Relaxed structures from a DFT study of GaMe3 adsorbed on Si0.5Ge0.5(100)-(2×1), with one Cl on each dimer atom

They can include metastable forms and reference structures, such as a clean host or a free molecule. Learned potentials proposed many of the starting structures, and made any amorphous part.

A slab (C3Cl8GaGe28H25Si28), relaxed in r2SCAN+rVV10 with the first 32 atoms held:
93
Lattice="11.0667 0 0 0 11.0667 0 0 0 32" pbc="T T F"
H 3.596 0.844 5.008
H 9.13 0.837 5.006
H 4.705 1.918 5.013
H 10.255 1.961 5.027
H 0.814 3.579 5.035
H 6.37 3.603 5.013
H 1.926 4.693 5.019
H 7.489 4.716 5.039
H 9.122 6.337 5.039
H 3.593 6.367 5
H 4.722 7.495 5.027
H 10.248 7.492 5.04
H 0.82 9.111 5.042
H 6.348 9.117 5.04
H 1.931 10.231 5.012
H 7.464 10.232 5.009
Ge 2.767 0 5.954
Ge 8.3 0 5.954
Si 0 2.767 5.954
Ge 5.533 2.767 5.954
Ge 2.767 5.533 5.954
Si 8.3 5.533 5.954
Si 0 8.3 5.954
Si 5.533 8.3 5.954
Si 1.383 1.383 7.337
Ge 6.917 1.383 7.337
Si 4.15 4.15 7.337
Ge 9.683 4.15 7.337
Si 1.383 6.917 7.337
Si 6.917 6.917 7.337
Ge 4.15 9.683 7.337
Ge 9.683 9.683 7.337
Si 2.725 2.804 8.669
Si 0.048 5.513 8.696
Ge 5.537 5.533 8.718
Ge 2.754 8.28 8.734
Si 8.258 8.301 8.681
Si 5.545 11.049 8.71
Ge 0.002 0.044 8.758
Ge 8.331 2.743 8.778
Ge 4.114 1.383 9.989
Ge 9.661 6.896 9.984
Si 1.366 4.126 10.122
Si 6.937 4.16 10.061
Si 1.404 9.703 10.058
Si 9.714 1.403 10.216
Ge 4.161 6.923 10.209
Ge 6.904 9.666 10.155
Ge 5.537 2.773 11.371
Si 8.282 5.537 11.37
Ge 11.059 8.319 11.359
Si 2.77 11.057 11.379
Si 0.034 2.768 11.568
Ge 2.728 5.491 11.592
Si 5.535 8.309 11.627
Ge 8.334 11.064 11.611
Si 1.433 1.297 12.827
Si 6.966 6.842 12.835
Ge 6.831 1.414 12.932
Ge 4.219 4.1 12.936
Ge 9.652 4.23 12.866
Ge 1.294 6.966 12.921
Si 9.779 9.633 12.879
Si 4.105 9.77 12.852
Si 5.013 0.447 14.139
Ge 3.267 2.184 14.115
Ge 7.761 3.323 14.136
Si 6.04 5.096 14.125
Ge 8.813 7.784 14.055
Ge 2.249 8.88 14.096
Si 0.48 10.607 14.081
Si 10.548 6.04 14.154
Cl 11.039 0.048 15.997
Cl 5.565 5.64 16.04
Cl 8.167 8.416 16.039
Cl 2.704 2.695 16.139
Cl 10.993 5.562 16.09
Cl 2.755 8.393 16.14
Cl 5.483 11.01 16.064
Cl 8.276 2.842 16.177
H 8.153 5.541 17.789
H 0.093 8.206 17.818
H 6.415 8.593 18.722
C 8.524 5.821 18.778
Ga 8.857 7.756 18.839
C 10.693 8.452 18.774
H 7.531 9.975 18.765
H 10.735 9.534 18.904
H 9.422 5.232 18.971
C 7.342 8.973 19.157
H 7.756 5.532 19.499
H 0.237 7.987 19.552
H 7.18 9.07 20.235

A slab (C3Cl8GaGe28H25Si28), relaxed in r2SCAN+rVV10 with the first 32 atoms held:
93
Lattice="11.0667 0 0 0 11.0667 0 0 0 32" pbc="T T F"
H 3.596 0.844 5.008
H 9.13 0.837 5.006
H 4.705 1.918 5.013
H 10.255 1.961 5.027
H 0.814 3.579 5.035
H 6.37 3.603 5.013
H 1.926 4.693 5.019
H 7.489 4.716 5.039
H 9.122 6.337 5.039
H 3.593 6.367 5
H 4.722 7.495 5.027
H 10.248 7.492 5.04
H 0.82 9.111 5.042
H 6.348 9.117 5.04
H 1.931 10.231 5.012
H 7.464 10.232 5.009
Ge 2.767 0 5.954
Ge 8.3 0 5.954
Si 0 2.767 5.954
Ge 5.533 2.767 5.954
Ge 2.767 5.533 5.954
Si 8.3 5.533 5.954
Si 0 8.3 5.954
Si 5.533 8.3 5.954
Si 1.383 1.383 7.337
Ge 6.917 1.383 7.337
Si 4.15 4.15 7.337
Ge 9.683 4.15 7.337
Si 1.383 6.917 7.337
Si 6.917 6.917 7.337
Ge 4.15 9.683 7.337
Ge 9.683 9.683 7.337
Si 2.725 2.804 8.668
Si 0.048 5.513 8.697
Ge 5.536 5.533 8.718
Ge 2.753 8.28 8.734
Si 8.259 8.301 8.681
Si 5.545 11.049 8.71
Ge 0.002 0.043 8.758
Ge 8.331 2.742 8.778
Ge 4.113 1.383 9.989
Ge 9.661 6.896 9.985
Si 1.366 4.125 10.121
Si 6.936 4.159 10.06
Si 1.404 9.702 10.059
Si 9.714 1.402 10.216
Ge 4.161 6.923 10.209
Ge 6.904 9.665 10.155
Ge 5.537 2.773 11.371
Si 8.282 5.536 11.369
Ge 11.058 8.319 11.361
Si 2.77 11.056 11.379
Si 0.034 2.766 11.567
Ge 2.728 5.491 11.592
Si 5.535 8.309 11.627
Ge 8.335 11.062 11.611
Si 1.433 1.295 12.827
Si 6.966 6.841 12.833
Ge 6.832 1.413 12.931
Ge 4.219 4.1 12.936
Ge 9.652 4.228 12.864
Ge 1.294 6.964 12.921
Si 9.778 9.63 12.884
Si 4.106 9.769 12.852
Si 5.013 0.447 14.139
Ge 3.268 2.184 14.114
Ge 7.76 3.324 14.133
Si 6.041 5.096 14.125
Ge 8.811 7.779 14.059
Ge 2.251 8.877 14.096
Si 0.48 10.604 14.083
Si 10.547 6.036 14.153
Cl 11.038 0.05 15.999
Cl 5.579 5.633 16.043
Cl 8.156 8.398 16.045
Cl 2.704 2.692 16.138
Cl 10.996 5.549 16.084
Cl 2.768 8.389 16.136
Cl 5.492 11.019 16.063
Cl 8.273 2.846 16.176
H 0.064 8.417 17.665
H 8.537 5.432 18.01
C 10.886 8.114 18.687
H 8.158 10.28 18.689
Ga 8.948 7.824 18.842
H 6.756 9.2 18.848
H 7.121 5.997 18.911
C 8.211 6.005 18.881
H 0.401 7.22 18.912
C 7.783 9.376 19.174
H 0.15 8.922 19.344
H 8.58 5.476 19.764
H 7.754 9.574 20.25

A slab (C3Cl8GaGe28H25Si28), relaxed in r2SCAN+rVV10 with the first 32 atoms held:
93
Lattice="11.0667 0 0 0 11.0667 0 0 0 32" pbc="T T F"
H 3.596 0.844 5.008
H 9.13 0.837 5.006
H 4.705 1.918 5.013
H 10.255 1.961 5.027
H 0.814 3.579 5.035
H 6.37 3.603 5.013
H 1.926 4.693 5.019
H 7.489 4.716 5.039
H 9.122 6.337 5.039
H 3.593 6.367 5
H 4.722 7.495 5.027
H 10.248 7.492 5.04
H 0.82 9.111 5.042
H 6.348 9.117 5.04
H 1.931 10.231 5.012
H 7.464 10.232 5.009
Ge 2.767 0 5.954
Ge 8.3 0 5.954
Si 0 2.767 5.954
Ge 5.533 2.767 5.954
Ge 2.767 5.533 5.954
Si 8.3 5.533 5.954
Si 0 8.3 5.954
Si 5.533 8.3 5.954
Si 1.383 1.383 7.337
Ge 6.917 1.383 7.337
Si 4.15 4.15 7.337
Ge 9.683 4.15 7.337
Si 1.383 6.917 7.337
Si 6.917 6.917 7.337
Ge 4.15 9.683 7.337
Ge 9.683 9.683 7.337
Si 2.725 2.804 8.668
Si 0.048 5.513 8.697
Ge 5.536 5.533 8.718
Ge 2.753 8.28 8.734
Si 8.258 8.301 8.682
Si 5.545 11.049 8.71
Ge 0.001 0.044 8.758
Ge 8.331 2.743 8.778
Ge 4.113 1.383 9.989
Ge 9.66 6.896 9.985
Si 1.366 4.126 10.122
Si 6.936 4.16 10.06
Si 1.403 9.702 10.058
Si 9.714 1.403 10.216
Ge 4.161 6.923 10.209
Ge 6.903 9.665 10.155
Ge 5.537 2.773 11.371
Si 8.282 5.536 11.37
Ge 11.059 8.319 11.359
Si 2.769 11.056 11.379
Si 0.034 2.767 11.568
Ge 2.727 5.491 11.592
Si 5.534 8.309 11.627
Ge 8.334 11.064 11.61
Si 1.433 1.296 12.826
Si 6.965 6.842 12.834
Ge 6.831 1.414 12.932
Ge 4.219 4.099 12.936
Ge 9.652 4.23 12.866
Ge 1.294 6.965 12.921
Si 9.778 9.633 12.879
Si 4.104 9.769 12.852
Si 5.012 0.446 14.139
Ge 3.267 2.184 14.115
Ge 7.76 3.324 14.136
Si 6.04 5.096 14.125
Ge 8.812 7.783 14.054
Ge 2.248 8.879 14.097
Si 0.479 10.606 14.081
Si 10.546 6.04 14.153
Cl 11.036 0.051 15.995
Cl 5.564 5.639 16.04
Cl 8.16 8.414 16.037
Cl 2.704 2.694 16.138
Cl 10.987 5.563 16.09
Cl 2.755 8.393 16.14
Cl 5.483 11.01 16.063
Cl 8.273 2.844 16.178
H 8.136 5.532 17.803
H 0.075 8.222 17.826
H 6.377 8.572 18.711
C 8.523 5.823 18.783
Ga 8.831 7.764 18.829
C 10.658 8.482 18.771
H 7.477 9.966 18.755
H 10.686 9.566 18.88
H 9.432 5.248 18.963
C 7.301 8.962 19.145
H 7.772 5.53 19.52
H 0.197 8.04 19.567
H 7.139 9.054 20.223

A slab (C3Cl8GaGe28H25Si28), relaxed in r2SCAN+rVV10 with the first 32 atoms held:
93
Lattice="11.0667 0 0 0 11.0667 0 0 0 32" pbc="T T F"
H 3.596 0.844 5.008
H 9.13 0.837 5.006
H 4.705 1.918 5.013
H 10.255 1.961 5.027
H 0.814 3.579 5.035
H 6.37 3.603 5.013
H 1.926 4.693 5.019
H 7.489 4.716 5.039
H 9.122 6.337 5.039
H 3.593 6.367 5
H 4.722 7.495 5.027
H 10.248 7.492 5.04
H 0.82 9.111 5.042
H 6.348 9.117 5.04
H 1.931 10.231 5.012
H 7.464 10.232 5.009
Ge 2.767 0 5.954
Ge 8.3 0 5.954
Si 0 2.767 5.954
Ge 5.533 2.767 5.954
Ge 2.767 5.533 5.954
Si 8.3 5.533 5.954
Si 0 8.3 5.954
Si 5.533 8.3 5.954
Si 1.383 1.383 7.337
Ge 6.917 1.383 7.337
Si 4.15 4.15 7.337
Ge 9.683 4.15 7.337
Si 1.383 6.917 7.337
Si 6.917 6.917 7.337
Ge 4.15 9.683 7.337
Ge 9.683 9.683 7.337
Si 2.725 2.805 8.668
Si 0.048 5.513 8.696
Ge 5.535 5.533 8.717
Ge 2.753 8.281 8.733
Si 8.259 8.301 8.681
Si 5.545 11.049 8.709
Ge 0.001 0.044 8.758
Ge 8.331 2.743 8.776
Ge 4.114 1.385 9.987
Ge 9.661 6.897 9.984
Si 1.366 4.126 10.121
Si 6.936 4.16 10.057
Si 1.404 9.702 10.057
Si 9.714 1.405 10.214
Ge 4.158 6.923 10.208
Ge 6.904 9.666 10.154
Ge 5.536 2.776 11.369
Si 8.281 5.535 11.365
Ge 11.059 8.319 11.359
Si 2.77 11.058 11.375
Ge 8.334 0 11.608
Si 0.034 2.768 11.567
Ge 2.726 5.493 11.593
Si 5.533 8.31 11.624
Si 1.433 1.297 12.823
Si 6.963 6.84 12.825
Si 4.105 9.773 12.847
Ge 6.83 1.416 12.928
Ge 4.22 4.102 12.934
Ge 9.651 4.231 12.864
Ge 1.292 6.965 12.925
Si 9.779 9.636 12.876
Ge 8.805 7.786 14.043
Si 5.011 0.451 14.134
Ge 3.265 2.187 14.11
Ge 7.76 3.325 14.132
Si 6.041 5.098 14.124
Ge 2.253 8.881 14.093
Si 0.48 10.607 14.078
Si 10.539 6.042 14.154
Cl 11.03 0.059 15.99
Cl 5.581 5.632 16.043
Cl 8.11 8.421 16.01
Cl 2.7 2.696 16.133
Cl 10.966 5.566 16.094
Cl 2.788 8.39 16.127
Cl 5.492 11.033 16.06
Cl 8.272 2.849 16.176
H 0.077 8.373 17.568
H 8.33 10.664 18.23
H 8.364 5.759 18.344
C 10.879 8.262 18.622
Ga 8.923 8.225 18.805
H 6.884 9.826 18.826
H 6.903 6.62 18.865
C 7.977 6.519 19.027
H 0.284 7.346 18.982
C 7.962 9.938 18.959
H 0.248 9.112 19.151
H 8.127 6.145 20.044
H 8.132 10.366 19.951

A slab (C3Cl8GaGe28H25Si28), relaxed in r2SCAN+rVV10 with the first 32 atoms held:
93
Lattice="11.0667 0 0 0 11.0667 0 0 0 32" pbc="T T F"
H 3.596 0.844 5.008
H 9.13 0.837 5.006
H 4.705 1.918 5.013
H 10.255 1.961 5.027
H 0.814 3.579 5.035
H 6.37 3.603 5.013
H 1.926 4.693 5.019
H 7.489 4.716 5.039
H 9.122 6.337 5.039
H 3.593 6.367 5
H 4.722 7.495 5.027
H 10.248 7.492 5.04
H 0.82 9.111 5.042
H 6.348 9.117 5.04
H 1.931 10.231 5.012
H 7.464 10.232 5.009
Ge 2.767 0 5.954
Ge 8.3 0 5.954
Si 0 2.767 5.954
Ge 5.533 2.767 5.954
Ge 2.767 5.533 5.954
Si 8.3 5.533 5.954
Si 0 8.3 5.954
Si 5.533 8.3 5.954
Si 1.383 1.383 7.337
Ge 6.917 1.383 7.337
Si 4.15 4.15 7.337
Ge 9.683 4.15 7.337
Si 1.383 6.917 7.337
Si 6.917 6.917 7.337
Ge 4.15 9.683 7.337
Ge 9.683 9.683 7.337
Si 2.724 2.804 8.667
Si 0.047 5.514 8.697
Ge 5.537 5.532 8.717
Ge 2.752 8.282 8.736
Si 8.259 8.302 8.681
Si 5.547 11.047 8.709
Ge 0.001 0.044 8.757
Ge 8.332 2.742 8.779
Ge 4.114 1.382 9.984
Ge 9.659 6.897 9.986
Si 1.365 4.125 10.12
Si 6.938 4.162 10.06
Si 1.397 9.703 10.062
Si 9.715 1.4 10.217
Ge 4.163 6.924 10.207
Ge 6.906 9.665 10.157
Ge 5.536 2.772 11.364
Si 8.28 5.541 11.372
Ge 11.048 8.323 11.367
Si 2.768 11.06 11.374
Si 0.033 2.766 11.567
Ge 2.732 5.488 11.586
Si 5.541 8.305 11.628
Ge 8.337 11.062 11.616
Si 1.435 1.299 12.829
Si 6.963 6.833 12.845
Si 4.105 9.77 12.84
Ge 6.832 1.418 12.928
Ge 4.237 4.11 12.927
Ge 9.65 4.227 12.862
Ge 1.294 6.96 12.91
Si 9.771 9.63 12.904
Si 5.015 0.444 14.129
Ge 3.28 2.193 14.098
Ge 7.737 3.348 14.12
Si 10.548 6.037 14.142
Ge 8.805 7.774 14.082
Ge 2.25 8.875 14.081
Si 0.485 10.607 14.082
Si 6.025 5.114 14.16
C 5.612 5.548 15.935
Cl 11.065 0.065 16.003
H 4.893 6.372 15.966
Cl 5.486 10.985 16.047
Cl 2.757 2.736 16.138
Cl 11.015 5.547 16.077
Cl 8.201 8.255 16.11
Cl 2.793 8.384 16.122
Cl 8.232 2.89 16.188
H 5.186 4.668 16.423
H 6.529 5.853 16.446
H 2.929 5.852 17.86
Cl 5.415 8.287 18.667
C 3.363 5.535 18.811
H 7.707 5.754 18.782
H 3.279 4.452 18.898
Ga 5.207 6.134 18.921
H 6.869 4.199 19.006
C 6.892 5.249 19.3
H 2.783 6.004 19.608
H 7.093 5.301 20.372

A slab (C3Cl8GaGe28H25Si28), relaxed in r2SCAN+rVV10 with the first 32 atoms held:
93
Lattice="11.0667 0 0 0 11.0667 0 0 0 32" pbc="T T F"
H 3.596 0.844 5.008
H 9.13 0.837 5.006
H 4.705 1.918 5.013
H 10.255 1.961 5.027
H 0.814 3.579 5.035
H 6.37 3.603 5.013
H 1.926 4.693 5.019
H 7.489 4.716 5.039
H 9.122 6.337 5.039
H 3.593 6.367 5
H 4.722 7.495 5.027
H 10.248 7.492 5.04
H 0.82 9.111 5.042
H 6.348 9.117 5.04
H 1.931 10.231 5.012
H 7.464 10.232 5.009
Ge 2.767 0 5.954
Ge 8.3 0 5.954
Si 0 2.767 5.954
Ge 5.533 2.767 5.954
Ge 2.767 5.533 5.954
Si 8.3 5.533 5.954
Si 0 8.3 5.954
Si 5.533 8.3 5.954
Si 1.383 1.383 7.337
Ge 6.917 1.383 7.337
Si 4.15 4.15 7.337
Ge 9.683 4.15 7.337
Si 1.383 6.917 7.337
Si 6.917 6.917 7.337
Ge 4.15 9.683 7.337
Ge 9.683 9.683 7.337
Si 2.726 2.799 8.663
Si 0.042 5.516 8.694
Ge 5.54 5.527 8.715
Ge 2.747 8.286 8.737
Si 8.261 8.306 8.68
Si 5.555 11.048 8.708
Ge 11.062 0.046 8.76
Ge 8.333 2.737 8.785
Ge 4.122 1.381 9.981
Ge 9.663 6.908 9.986
Si 1.346 4.104 10.102
Si 6.939 4.156 10.065
Si 1.384 9.701 10.064
Si 9.702 1.386 10.236
Ge 4.172 6.929 10.194
Ge 6.939 9.695 10.159
Ge 5.558 2.747 11.378
Si 8.281 5.547 11.364
Ge 11.019 8.351 11.386
Si 2.765 11.061 11.359
Ge 2.711 5.479 11.525
Si 0.02 2.748 11.577
Si 5.574 8.323 11.588
Ge 8.365 11.055 11.696
Si 1.426 1.275 12.834
Ge 1.279 6.925 12.845
Si 7.014 6.9 12.821
Si 4.133 9.765 12.788
Ge 4.189 4.103 12.863
Ge 9.648 4.237 12.868
Ge 6.83 1.406 13.017
Si 9.778 9.602 13.021
Si 5.954 5.192 14.018
Ge 2.326 8.776 13.988
Si 4.947 0.444 14.13
Ge 3.251 2.214 14.082
Ge 7.669 3.438 14.092
Si 10.539 6.058 14.124
Si 0.607 10.515 14.097
Ge 8.788 7.769 14.22
Cl 8.584 0.323 15.475
Cl 5.409 5.772 15.915
Cl 0.022 5.518 16.037
Cl 2.843 8.178 16.009
Cl 2.761 2.796 16.114
C 8.301 8.04 16.097
Cl 0.665 10.871 16.122
Cl 5.194 10.945 16.085
H 7.42 8.676 16.161
Cl 7.948 3.526 16.331
H 8.101 7.067 16.544
H 9.139 8.521 16.601
H 11.045 2.494 17.065
Ga 8.761 1.406 17.462
C 10.489 2.158 17.938
H 6.364 1.392 18.317
H 0.034 1.444 18.489
C 7.285 0.898 18.624
H 10.297 3.017 18.586
H 7.121 10.887 18.587
H 7.513 1.182 19.652

A slab (C3Cl8GaGe28H25Si28), relaxed in r2SCAN+rVV10 with the first 32 atoms held:
93
Lattice="11.0667 0 0 0 11.0667 0 0 0 32" pbc="T T F"
H 3.596 0.844 5.008
H 9.13 0.837 5.006
H 4.705 1.918 5.013
H 10.255 1.961 5.027
H 0.814 3.579 5.035
H 6.37 3.603 5.013
H 1.926 4.693 5.019
H 7.489 4.716 5.039
H 9.122 6.337 5.039
H 3.593 6.367 5
H 4.722 7.495 5.027
H 10.248 7.492 5.04
H 0.82 9.111 5.042
H 6.348 9.117 5.04
H 1.931 10.231 5.012
H 7.464 10.232 5.009
Ge 2.767 0 5.954
Ge 8.3 0 5.954
Si 0 2.767 5.954
Ge 5.533 2.767 5.954
Ge 2.767 5.533 5.954
Si 8.3 5.533 5.954
Si 0 8.3 5.954
Si 5.533 8.3 5.954
Si 1.383 1.383 7.337
Ge 6.917 1.383 7.337
Si 4.15 4.15 7.337
Ge 9.683 4.15 7.337
Si 1.383 6.917 7.337
Si 6.917 6.917 7.337
Ge 4.15 9.683 7.337
Ge 9.683 9.683 7.337
Si 2.729 2.806 8.665
Si 0.047 5.52 8.696
Ge 5.534 5.539 8.72
Ge 2.756 8.279 8.739
Si 8.256 8.297 8.685
Si 5.544 11.038 8.707
Ge 0.007 0.038 8.756
Ge 8.325 2.75 8.777
Ge 4.117 1.377 9.977
Ge 9.658 6.895 9.995
Si 1.387 4.151 10.111
Si 6.941 4.178 10.064
Si 1.41 9.702 10.066
Si 9.709 1.397 10.196
Ge 4.169 6.933 10.223
Ge 6.867 9.626 10.16
Ge 5.532 2.778 11.345
Si 8.267 5.562 11.395
Ge 11.063 8.318 11.372
Si 2.79 11.049 11.383
Si 0.044 2.785 11.507
Ge 2.753 5.506 11.617
Ge 8.31 11.035 11.556
Si 5.524 8.277 11.704
Si 1.426 1.329 12.759
Ge 9.684 4.225 12.808
Ge 6.833 1.388 12.865
Ge 4.264 4.109 12.939
Si 6.943 6.789 12.948
Si 9.721 9.617 12.852
Si 4.091 9.77 12.927
Ge 1.302 6.974 12.963
Ge 7.824 3.263 14.035
Si 0.364 10.711 13.99
Si 5.009 0.502 14.117
Ge 3.247 2.208 14.065
Si 10.54 6.021 14.134
Ge 8.815 7.77 14.102
Ge 2.122 9 14.088
Si 6.096 4.976 14.223
Cl 5.024 7.854 15.305
Cl 10.862 0.29 15.849
Cl 5.528 0.198 16.076
Cl 2.687 2.702 16.109
Cl 8.422 2.75 16.067
C 5.798 4.928 16.068
Cl 10.984 5.5 16.069
Cl 8.453 8.305 16.178
H 4.8 5.28 16.301
H 5.897 3.893 16.402
Cl 2.098 8.937 16.358
H 6.539 5.536 16.592
H 2.74 5.645 16.949
Ga 4.076 7.8 17.378
C 3.139 6.153 17.826
H 5.966 9.232 18.275
H 3.778 5.461 18.375
H 2.298 6.426 18.469
H 4.417 10.052 18.51
C 4.924 9.089 18.559
H 4.88 8.72 19.585

The free adsorbate (C3GaH9), relaxed in r2SCAN+rVV10:
13
C3GaH9
Ga 0.002 0.009 0.003
C -1.529 1.211 0.237
H -1.63 1.453 1.299
H -2.468 0.76 -0.085
H -1.388 2.155 -0.292
C 1.824 0.723 -0.106
H 1.869 1.802 0.036
H 2.255 0.488 -1.083
H 2.466 0.246 0.639
C -0.294 -1.924 -0.128
H 0.613 -2.504 0.044
H -1.065 -2.257 0.569
H -0.654 -2.163 -1.133
